Relaxed structures from a DFT study of these cases, among others:
- the vacancy left by removing a top Al atom (originally bonded to 5 F) and 3 F on α-AlF3(01-12) at its fivefold site
- the reaction Al* + 3 F* + HCl(g) → Al vacancy + AlF2Cl(g) + HF(g) at a top Al atom (originally bonded to 5 F) on α-AlF3(01-12) at its fivefold site
- the reaction Al* + 3 F* → Al vacancy + AlF3(g) at a top Al atom (originally bonded to 5 F) on α-AlF3(01-12) at its fivefold site
- the reaction AlCl* + 2 F* → Al vacancy + AlF2Cl(g) at a top Al atom (originally bonded to 5 F) on α-AlF3(01-12) at its fivefold site
- the reaction Al* + F* + HCl(g) → AlCl* + HF(g) at a top Al atom (originally bonded to 5 F) on α-AlF3(01-12) at its fivefold site
- the etch reaction AlF3(s) + HCl(g) → AlF2Cl(g) + HF(g) of bulk AlF3 (R-3c)
- a top Al atom (originally bonded to 5 F) carrying 1 Cl (the surface has 1 F fewer) on α-AlF3(01-12) at its fivefold site
- the reaction Al* + 3 F* + SiCl4(g) → Al vacancy + AlF2Cl(g) + SiFCl3(g) at a top Al atom (originally bonded to 5 F) on α-AlF3(01-12) at its fivefold site

They can include metastable forms and reference structures, such as a clean host or a free molecule. Learned potentials proposed many of the starting structures, and made any amorphous part.

A slab (47 Al and 141 F atoms), relaxed in r2SCAN+rVV10 with the first 56 atoms held:
188
Lattice="13.872 0 0 0.5614 13.8607 0 0 0 30" pbc="T T F"
F 6.68 0.451 6
F 13.616 0.451 6.001
F 3.353 3.916 6
F 10.285 3.914 6.001
F 6.958 7.379 6.001
F 13.898 7.383 6
F 3.633 10.847 6
F 10.57 10.849 6
F 1.965 0.369 7.363
F 8.901 0.369 7.363
F 3.991 1.794 7.396
F 10.927 1.794 7.397
F 5.574 3.834 7.363
F 12.509 3.834 7.362
F 0.663 5.26 7.395
F 7.6 5.259 7.396
F 2.246 7.3 7.363
F 9.181 7.299 7.362
F 4.272 8.725 7.396
F 11.207 8.725 7.395
F 5.854 10.765 7.363
F 12.791 10.765 7.363
F 0.944 12.19 7.396
F 7.88 12.19 7.396
Al 0.153 0.141 7.579
Al 7.089 0.141 7.579
Al 3.762 3.606 7.579
Al 10.697 3.606 7.58
Al 0.434 7.072 7.579
Al 7.37 7.071 7.579
Al 4.042 10.536 7.579
Al 10.978 10.537 7.579
Al 3.605 0.18 7.966
Al 10.541 0.18 7.967
Al 0.277 3.646 7.966
Al 7.214 3.645 7.967
Al 3.886 7.111 7.966
Al 10.822 7.111 7.965
Al 0.559 10.576 7.966
Al 7.494 10.576 7.966
F 6.93 1.913 8.076
F 13.866 1.913 8.076
F 2.002 3.298 8.083
F 8.938 3.297 8.086
F 3.603 5.378 8.076
F 10.539 5.378 8.075
F 5.611 6.763 8.085
F 12.546 6.763 8.082
F 7.211 8.843 8.075
F 14.147 8.843 8.077
F 2.283 10.227 8.084
F 9.219 10.228 8.083
F 3.883 12.308 8.076
F 10.819 12.308 8.077
F 5.891 13.693 8.084
F 12.827 13.693 8.084
F 4.136 3.351 9.445
F 0.775 6.823 9.434
F 7.76 6.814 9.436
F 4.417 10.286 9.429
F 11.344 10.255 9.433
F 1.096 13.742 9.418
F 8.026 13.723 9.412
F 11.085 3.364 9.464
F 3.295 0.589 9.619
F 10.231 0.58 9.614
F 6.858 4.089 9.598
F 13.818 4.092 9.603
F 10.524 7.502 9.632
F 3.591 7.553 9.598
F 7.189 10.995 9.618
F 14.12 11 9.615
F 0.649 2.037 10.841
F 7.591 2.013 10.817
F 9.058 4.067 10.784
F 5.754 7.536 10.842
F 5.453 0.587 10.885
F 12.388 0.593 10.874
F 2.137 4.063 10.92
F 4.309 5.472 10.901
F 12.662 7.515 10.919
F 0.951 8.953 10.917
F 7.891 8.952 10.902
F 2.411 11.008 10.887
F 9.347 10.978 10.903
F 4.539 12.408 10.931
F 11.484 12.384 10.897
F 11.202 5.461 11.009
Al 0.269 0.295 11.13
Al 7.21 0.278 11.122
Al 3.901 3.746 11.183
Al 10.78 3.728 11.226
Al 0.554 7.213 11.184
Al 7.491 7.212 11.168
Al 4.154 10.668 11.154
Al 11.094 10.65 11.155
Al 10.682 0.25 11.347
Al 0.392 3.76 11.302
Al 7.362 3.754 11.294
Al 4.038 7.213 11.312
Al 0.695 10.689 11.35
Al 3.741 0.284 11.362
Al 10.958 7.193 11.377
Al 7.624 10.676 11.36
F 2.286 6.816 11.488
F 3.508 2.046 11.602
F 10.412 2.004 11.591
F 5.631 3.419 11.648
F 7.125 5.504 11.616
F 14.028 5.497 11.619
F 9.212 6.897 11.64
F 3.769 8.971 11.589
F 5.871 10.356 11.607
F 12.813 10.356 11.601
F 7.385 12.443 11.604
F 14.316 12.463 11.594
F 2.542 13.85 11.617
F 9.486 13.81 11.592
F 12.522 3.429 11.672
F 10.723 8.951 11.654
F 6.938 0.765 12.852
F 13.85 0.833 12.859
F 14.106 7.634 12.914
F 7.186 7.696 12.903
F 3.837 11.062 12.931
F 10.763 11.063 12.919
F 7.903 3.399 12.957
F 0.823 3.469 13.03
F 10.279 4.059 12.955
F 3.643 4.193 12.957
F 4.544 7.021 13.004
F 11.353 6.93 13.145
F 7.987 10.433 13.091
F 1.09 10.479 13.064
F 11.643 13.799 13.059
F 4.67 13.859 13.088
F 2.451 7.744 13.696
F 10.347 1.973 14.249
Al 9.151 3.261 14.233
F 3.595 2.103 14.258
F 12.827 10.544 14.311
F 0.544 12.586 14.336
F 0.999 5.628 14.38
F 5.857 10.529 14.395
F 9.507 13.72 14.376
F 1.973 0.128 14.526
Al 0.243 0.447 14.524
Al 7.27 0.402 14.515
F 9.3 7.2 14.519
F 7.464 12.521 14.462
F 7.286 5.613 14.56
Al 7.456 7.261 14.578
Al 0.903 7.41 14.597
Al 11.111 10.779 14.589
Al 4.148 10.865 14.623
Al 3.918 3.82 14.668
Al 0.632 3.877 14.734
Al 3.884 7.344 14.727
Al 10.662 0.303 14.898
Al 3.801 0.434 14.915
F 7.918 2.002 14.936
Al 11.126 7.242 14.9
F 11.052 9.028 14.896
Al 7.604 10.739 14.923
Al 0.672 10.846 14.878
F 3.943 5.59 14.978
F 3.958 9.153 15.027
F 12.46 0.603 15.101
F 5.641 0.668 15.095
F 0.559 2.086 15.11
F 13.007 7.238 15.072
F 0.824 9.08 15.136
F 9.436 10.871 15.117
F 2.476 11.09 15.116
F 12.963 4.181 15.219
F 5.661 7.44 15.181
F 7.684 8.914 15.155
F 11.465 12.365 15.195
F 4.534 12.476 15.182
F 5.391 3.519 15.325
F 2.273 3.825 15.406
F 9.419 4.292 15.466
F 2.351 7.219 15.865
F 10.936 6.635 16.406
F 14.099 11.228 16.442
F 10.21 0.645 16.459
F 3.45 0.832 16.491
F 7.236 11.051 16.518

A slab (47 Al and 141 F atoms), relaxed in r2SCAN+rVV10 with the first 56 atoms held:
188
Lattice="13.872 0 0 0.5614 13.8607 0 0 0 30" pbc="T T F"
F 6.68 0.451 6
F 13.616 0.451 6.001
F 3.353 3.916 6
F 10.285 3.914 6.001
F 6.958 7.379 6.001
F 13.898 7.383 6
F 3.633 10.847 6
F 10.57 10.849 6
F 1.965 0.369 7.363
F 8.901 0.369 7.363
F 3.991 1.794 7.396
F 10.927 1.794 7.397
F 5.574 3.834 7.363
F 12.509 3.834 7.362
F 0.663 5.26 7.395
F 7.6 5.259 7.396
F 2.246 7.3 7.363
F 9.181 7.299 7.362
F 4.272 8.725 7.396
F 11.207 8.725 7.395
F 5.854 10.765 7.363
F 12.791 10.765 7.363
F 0.944 12.19 7.396
F 7.88 12.19 7.396
Al 0.153 0.141 7.579
Al 7.089 0.141 7.579
Al 3.762 3.606 7.579
Al 10.697 3.606 7.58
Al 0.434 7.072 7.579
Al 7.37 7.071 7.579
Al 4.042 10.536 7.579
Al 10.978 10.537 7.579
Al 3.605 0.18 7.966
Al 10.541 0.18 7.967
Al 0.277 3.646 7.966
Al 7.214 3.645 7.967
Al 3.886 7.111 7.966
Al 10.822 7.111 7.965
Al 0.559 10.576 7.966
Al 7.494 10.576 7.966
F 6.93 1.913 8.076
F 13.866 1.913 8.076
F 2.002 3.298 8.083
F 8.938 3.297 8.086
F 3.603 5.378 8.076
F 10.539 5.378 8.075
F 5.611 6.763 8.085
F 12.546 6.763 8.082
F 7.211 8.843 8.075
F 14.147 8.843 8.077
F 2.283 10.227 8.084
F 9.219 10.228 8.083
F 3.883 12.308 8.076
F 10.819 12.308 8.077
F 5.891 13.693 8.084
F 12.827 13.693 8.084
F 4.123 3.339 9.444
F 0.809 6.8 9.427
F 7.739 6.796 9.412
F 4.419 10.268 9.419
F 11.344 10.307 9.447
F 1.106 13.738 9.427
F 8.036 13.736 9.421
F 11.058 3.353 9.46
F 3.302 0.611 9.62
F 10.22 0.582 9.611
F 6.842 4.073 9.601
F 13.867 4.079 9.614
F 3.571 7.529 9.616
F 10.519 7.514 9.613
F 7.19 11.018 9.609
F 14.136 11.004 9.617
F 9.032 4.079 10.806
F 7.875 8.953 10.838
F 5.469 0.61 10.879
F 12.408 0.586 10.891
F 0.688 2.016 10.911
F 7.6 2.024 10.875
F 4.272 5.469 10.904
F 11.23 5.482 10.855
F 5.732 7.53 10.861
F 12.68 7.536 10.927
F 0.97 8.938 10.874
F 2.42 10.995 10.876
F 9.351 11.024 10.946
F 4.565 12.416 10.882
F 11.507 12.419 10.924
F 2.129 4.046 10.981
Al 0.286 0.268 11.139
Al 7.224 0.277 11.132
Al 0.554 7.207 11.141
Al 7.491 7.217 11.122
Al 4.163 10.671 11.133
Al 3.894 3.736 11.163
Al 11.104 10.668 11.207
Al 10.682 0.286 11.329
Al 0.378 3.748 11.337
Al 7.368 3.769 11.299
Al 10.782 3.77 11.266
Al 4.029 7.211 11.345
Al 7.631 10.676 11.334
Al 3.764 0.278 11.351
Al 10.952 7.172 11.368
Al 0.707 10.662 11.354
F 10.656 8.958 11.536
F 3.515 2.041 11.647
F 10.413 2.006 11.597
F 5.615 3.429 11.647
F 12.548 3.396 11.611
F 7.075 5.518 11.604
F 14.05 5.506 11.63
F 2.283 6.874 11.608
F 9.184 6.878 11.596
F 3.775 8.972 11.621
F 12.839 10.336 11.601
F 5.87 10.352 11.588
F 7.366 12.446 11.601
F 14.344 12.432 11.627
F 2.574 13.82 11.624
F 9.493 13.806 11.63
F 13.862 0.731 12.883
F 6.943 0.767 12.869
F 10.455 4.14 12.891
F 3.628 4.197 12.947
F 0.315 7.662 12.889
F 7.168 7.696 12.853
F 3.865 11.151 12.874
F 7.769 3.523 13.046
F 7.949 10.338 13.038
F 10.904 11.177 12.96
F 4.198 0.021 13.079
F 11.088 0.06 13.099
F 0.694 3.501 13.132
F 11.301 6.792 13.076
F 4.443 6.916 13.063
F 1.132 10.369 13.068
F 11.664 9.012 13.714
F 8.025 12.506 14.238
F 9.365 7.857 14.283
F 1.352 12.498 14.348
F 2.182 0.643 14.378
F 4.306 2.177 14.432
F 7.965 5.663 14.369
F 2.461 7.534 14.425
F 4.58 9.069 14.362
F 6.006 11.019 14.449
Al 0.449 0.351 14.502
Al 7.345 0.374 14.501
F 0.992 5.59 14.5
Al 0.713 7.356 14.536
Al 7.679 7.413 14.481
Al 4.285 10.81 14.513
F 13.026 10.95 14.465
F 9.09 0.332 14.627
Al 4.039 3.894 14.59
Al 11.295 10.531 14.631
F 5.807 4.108 14.706
Al 7.585 3.903 14.772
Al 11.191 7.614 14.777
Al 10.9 0.105 14.868
Al 3.928 0.395 14.909
Al 0.658 3.798 14.885
Al 4.239 7.346 14.888
F 9.538 10.5 14.911
Al 0.897 10.779 14.918
Al 7.782 10.793 14.86
F 7.379 2.074 15
F 0.322 2.005 15.123
F 6.036 7.004 15.054
F 12.945 7.134 15.073
F 2.698 10.466 15.123
F 4.176 12.47 15.128
F 13.277 13.779 15.061
F 5.733 0.174 15.154
F 2.393 3.574 15.234
F 3.9 5.533 15.162
F 0.653 8.988 15.188
F 7.43 9.013 15.18
F 11.201 12.288 15.324
F 10.939 1.487 15.758
F 10.635 6.504 15.874
F 11.345 9.218 15.897
F 13.451 4.229 16.033
F 8.124 4.076 16.308
F 7.59 11.316 16.433
F 3.594 0.851 16.476
F 3.974 7.755 16.479
F 0.668 11.296 16.485
